Relaxed structures: Ca2Ni3P4

One point defect at a time was put into Ca2Ni3P4: Ni-on-P antisite (5-fold site); Ca vacancy; Ni vacancy (site 3 of 3). The perfect cell has 36 atoms. Its lattice was held, and the atoms relaxed.

Ca2Ni3P4 (P-4m2), relaxed in r2SCAN+rVV10:
{"group": "P-4m2", "cell": {"a": 3.867, "c": 9.132}, "sites": [["Ca", "2g", 0, 0.5, 0.7369], ["Ni", "1a", 0, 0, 0], ["Ni", "1b", 0.5, 0.5, 0], ["Ni", "1d", 0, 0, 0.5], ["P", "2g", 0, 0.5, 0.1301], ["P", "2g", 0, 0.5, 0.377]]}

A neutral Ni-on-P antisite (5-fold site) in Ca2Ni3P4 (P-4m2), 36-atom cell, relaxed in r2SCAN:
36
Lattice="0 7.758 0 -7.758 0 0 3.879 3.879 9.1548" pbc="T T T"
Ni 0 0.01 0.003
Ni -3.879 0.066 0.039
Ni -3.879 3.813 0.039
Ni 0 3.869 0.003
Ni -5.881 5.819 0.069
Ni -1.877 5.819 0.069
P -5.811 3.882 1.17
P -1.947 3.882 1.17
P -5.811 7.755 1.17
P -1.947 7.755 1.17
Ca -3.879 1.94 2.428
Ca 0 1.939 2.413
Ca -3.879 5.819 2.397
Ca 0 5.819 2.426
P -5.815 3.885 3.449
P -1.943 3.885 3.449
P -5.815 7.752 3.449
P -1.943 7.752 3.449
Ni -1.905 1.94 4.561
Ni 1.905 1.94 4.561
Ni -1.937 5.819 4.581
Ni 1.937 5.819 4.581
P -3.879 5.819 5.705
P 0 5.819 5.704
P -3.879 9.698 5.704
P 0 9.698 5.702
Ca -1.957 3.873 6.75
Ca 1.957 3.873 6.75
Ca -1.957 7.764 6.75
Ca 1.957 7.764 6.75
Ni 0 9.698 7.814
P -3.879 5.819 7.96
P 0 5.819 7.961
P -3.879 9.698 7.984
Ni -1.931 5.819 9.149
Ni 1.931 5.819 9.149

A neutral Ni-on-P antisite (5-fold site) in Ca2Ni3P4 (P-4m2), 36-atom cell, relaxed in PBEsol:
36
Lattice="0 7.7016 0 -7.7016 0 0 3.8508 3.8508 9.0928" pbc="T T T"
Ni 0 0.009 0.006
Ni -3.851 0.052 0.034
Ni -3.851 3.799 0.034
Ni 0 3.842 0.006
Ni -5.827 5.776 0.065
Ni -1.874 5.776 0.065
P -5.77 3.852 1.171
P -1.932 3.852 1.171
P -5.77 7.7 1.171
P -1.932 7.7 1.171
Ca -3.851 1.925 2.395
Ca 0 1.925 2.392
Ca -3.851 5.776 2.374
Ca 0 5.776 2.4
P -5.77 3.857 3.443
P -1.932 3.857 3.443
P -5.77 7.696 3.443
P -1.932 7.696 3.443
Ni -1.901 1.925 4.528
Ni 1.901 1.925 4.528
Ni -1.924 5.776 4.551
Ni 1.924 5.776 4.551
P 0 5.776 5.65
P -3.851 9.627 5.648
P 0 9.627 5.634
P -3.851 5.776 5.652
Ca -1.942 3.845 6.715
Ca 1.942 3.845 6.715
Ca -1.942 7.708 6.715
Ca 1.942 7.708 6.715
Ni 0 9.627 7.739
P -3.851 5.776 7.904
P 0 5.776 7.907
P -3.851 9.627 7.924
Ni -1.92 5.776 9.091
Ni 1.92 5.776 9.091

A neutral Ni-on-P antisite (5-fold site) in Ca2Ni3P4 (P-4m2), 36-atom cell, relaxed in r2SCAN+rVV10:
36
Lattice="0 7.7331 0 -7.7331 0 0 3.8666 3.8666 9.1319" pbc="T T T"
Ni 0 0.01 0.004
Ni -3.867 0.06 0.036
Ni -3.867 3.806 0.036
Ni 0 3.857 0.004
Ni -5.857 5.8 0.066
Ni -1.876 5.8 0.066
P -5.793 3.869 1.17
P -1.94 3.869 1.17
P -5.793 7.73 1.17
P -1.94 7.73 1.17
Ca -3.867 1.933 2.418
Ca 0 1.933 2.405
Ca -3.867 5.8 2.39
Ca 0 5.8 2.417
P -5.797 3.872 3.444
P -1.936 3.872 3.444
P -5.797 7.727 3.444
P -1.936 7.727 3.444
Ni -1.901 1.933 4.55
Ni 1.901 1.933 4.55
Ni -1.931 5.8 4.569
Ni 1.931 5.8 4.569
P -3.867 5.8 5.688
P 0 5.8 5.686
P -3.867 9.666 5.686
P 0 9.666 5.683
Ca -1.95 3.861 6.736
Ca 1.95 3.861 6.736
Ca -1.95 7.739 6.736
Ca 1.95 7.739 6.736
Ni 0 9.666 7.792
P -3.867 5.8 7.938
P 0 5.8 7.939
P -3.867 9.666 7.961
Ni -1.925 5.8 9.127
Ni 1.925 5.8 9.127

A neutral Ca vacancy in Ca2Ni3P4 (P-4m2), 36-atom cell, relaxed in r2SCAN:
35
Lattice="0 7.758 0 -7.758 0 0 3.879 3.879 9.1548" pbc="T T T"
Ni -3.879 0.017 0.018
Ni 0 0.025 0.008
Ni -5.821 1.94 0.002
Ni -1.937 1.94 0.002
Ni -3.879 3.862 0.018
Ni 0 3.854 0.008
Ni -5.829 5.819 0.018
Ni -1.929 5.819 0.018
P -5.836 3.862 1.212
P -1.922 3.862 1.212
P -5.836 7.775 1.212
P -1.922 7.775 1.212
Ca -3.879 1.94 2.422
Ca -3.879 5.819 2.408
Ca 0 5.819 2.39
P -5.86 3.862 3.427
P -1.898 3.862 3.427
P -5.86 7.775 3.427
P -1.898 7.775 3.427
Ni -1.904 1.94 4.549
Ni 1.904 1.94 4.549
Ni -5.824 5.819 4.552
Ni -1.934 5.819 4.552
P -3.879 5.819 5.685
P 0 5.819 5.717
P -3.879 9.698 5.695
P 0 9.698 5.731
Ca -1.939 3.876 6.738
Ca 1.939 3.876 6.738
Ca -1.939 7.761 6.738
Ca 1.939 7.761 6.738
P -3.879 5.819 7.961
P 0 5.819 7.975
P -3.879 9.698 7.982
P 0 9.698 7.998

A neutral Ca vacancy in Ca2Ni3P4 (P-4m2), 36-atom cell, relaxed in PBEsol:
35
Lattice="0 7.7016 0 -7.7016 0 0 3.8508 3.8508 9.0928" pbc="T T T"
Ni -3.851 0.015 0.019
Ni 0 0.02 0.005
Ni -5.78 1.925 -0.001
Ni -1.922 1.925 -0.001
Ni -3.851 3.836 0.019
Ni 0 3.83 0.005
Ni -5.787 5.776 0.017
Ni -1.915 5.776 0.017
P -5.795 3.832 1.205
P -1.907 3.832 1.205
P -5.795 7.72 1.205
P -1.907 7.72 1.205
Ca -3.851 1.925 2.397
Ca -3.851 5.776 2.382
Ca 0 5.776 2.364
P -5.819 3.834 3.423
P -1.882 3.834 3.423
P -5.819 7.718 3.423
P -1.882 7.718 3.423
Ni -1.898 1.925 4.524
Ni 1.898 1.925 4.524
Ni -5.783 5.776 4.522
Ni -1.919 5.776 4.522
P -3.851 5.776 5.627
P -3.851 9.627 5.639
P 0 5.776 5.659
P 0 9.627 5.672
Ca -1.924 3.848 6.703
Ca 1.924 3.848 6.703
Ca -1.924 7.704 6.703
Ca 1.924 7.704 6.703
P -3.851 5.776 7.901
P 0 5.776 7.916
P -3.851 9.627 7.92
P 0 9.627 7.937

A neutral Ca vacancy in Ca2Ni3P4 (P-4m2), 36-atom cell, relaxed in r2SCAN+rVV10:
35
Lattice="0 7.7331 0 -7.7331 0 0 3.8666 3.8666 9.1319" pbc="T T T"
Ni -3.867 0.016 0.019
Ni 0 0.024 0.006
Ni -5.804 1.933 0.002
Ni -1.929 1.933 0.002
Ni 0 3.843 0.006
Ni -3.867 3.85 0.019
Ni -5.811 5.8 0.019
Ni -1.922 5.8 0.019
P -5.818 3.848 1.211
P -1.915 3.848 1.211
P -5.818 7.752 1.211
P -1.915 7.752 1.211
Ca -3.867 1.933 2.415
Ca -3.867 5.8 2.4
Ca 0 5.8 2.38
P -5.845 3.849 3.422
P -1.888 3.849 3.422
P -5.845 7.751 3.422
P -1.888 7.751 3.422
Ni -1.898 1.933 4.539
Ni 1.898 1.933 4.539
Ni -5.807 5.8 4.541
Ni -1.927 5.8 4.541
P -3.867 5.8 5.664
P 0 5.8 5.699
P -3.867 9.666 5.676
P 0 9.666 5.713
Ca -1.933 3.864 6.724
Ca 1.933 3.864 6.724
Ca -1.933 7.736 6.724
Ca 1.933 7.736 6.724
P -3.867 5.8 7.937
P 0 5.8 7.953
P -3.867 9.666 7.959
P 0 9.666 7.975

A neutral Ni vacancy (site 3 of 3) in Ca2Ni3P4 (P-4m2), 36-atom cell, relaxed in r2SCAN:
{"group": "I-4m2", "cell": {"a": 7.758, "c": 18.31}, "sites": [["Ca", "8i", 0, 0.2511, 0.8695], ["Ca", "8i", 0, 0.2608, 0.3616], ["Ni", "2a", 0, 0, 0], ["Ni", "2b", 0, 0, 0.5], ["Ni", "2d", 0, 0.5, 0.75], ["Ni", "4e", 0, 0, 0.2498], ["Ni", "4f", 0, 0.5, 0.5003], ["Ni", "8g", 0.2468, 0.2468, 0.5], ["P", "8i", 0, 0.2416, 0.1842], ["P", "8i", 0, 0.2462, 0.0641], ["P", "8i", 0, 0.2486, 0.566], ["P", "8i", 0, 0.2494, 0.6888]]}

A neutral Ni vacancy (site 3 of 3) in Ca2Ni3P4 (P-4m2), 36-atom cell, relaxed in PBEsol:
{"group": "I-4m2", "cell": {"a": 7.702, "c": 18.186}, "sites": [["Ca", "8i", 0, 0.2502, 0.8696], ["Ca", "8i", 0, 0.2594, 0.363], ["Ni", "2a", 0, 0, 0], ["Ni", "2b", 0, 0, 0.5], ["Ni", "2d", 0, 0.5, 0.75], ["Ni", "4e", 0, 0, 0.25], ["Ni", "4f", 0, 0.5, 0.5003], ["Ni", "8g", 0.2476, 0.2476, 0.5], ["P", "8i", 0, 0.2443, 0.1861], ["P", "8i", 0, 0.2468, 0.0647], ["P", "8i", 0, 0.2489, 0.566], ["P", "8i", 0, 0.2497, 0.6896]]}

A neutral Ni vacancy (site 3 of 3) in Ca2Ni3P4 (P-4m2), 36-atom cell, relaxed in r2SCAN+rVV10:
{"group": "I-4m2", "cell": {"a": 7.733, "c": 18.264}, "sites": [["Ca", "8i", 0, 0.2509, 0.8695], ["Ca", "8i", 0, 0.2604, 0.3619], ["Ni", "2a", 0, 0, 0], ["Ni", "2b", 0, 0, 0.5], ["Ni", "2d", 0, 0.5, 0.75], ["Ni", "4e", 0, 0, 0.2498], ["Ni", "4f", 0, 0.5, 0.5003], ["Ni", "8g", 0.247, 0.247, 0.5], ["P", "8i", 0, 0.2425, 0.1847], ["P", "8i", 0, 0.2464, 0.0644], ["P", "8i", 0, 0.2486, 0.5661], ["P", "8i", 0, 0.2495, 0.689]]}
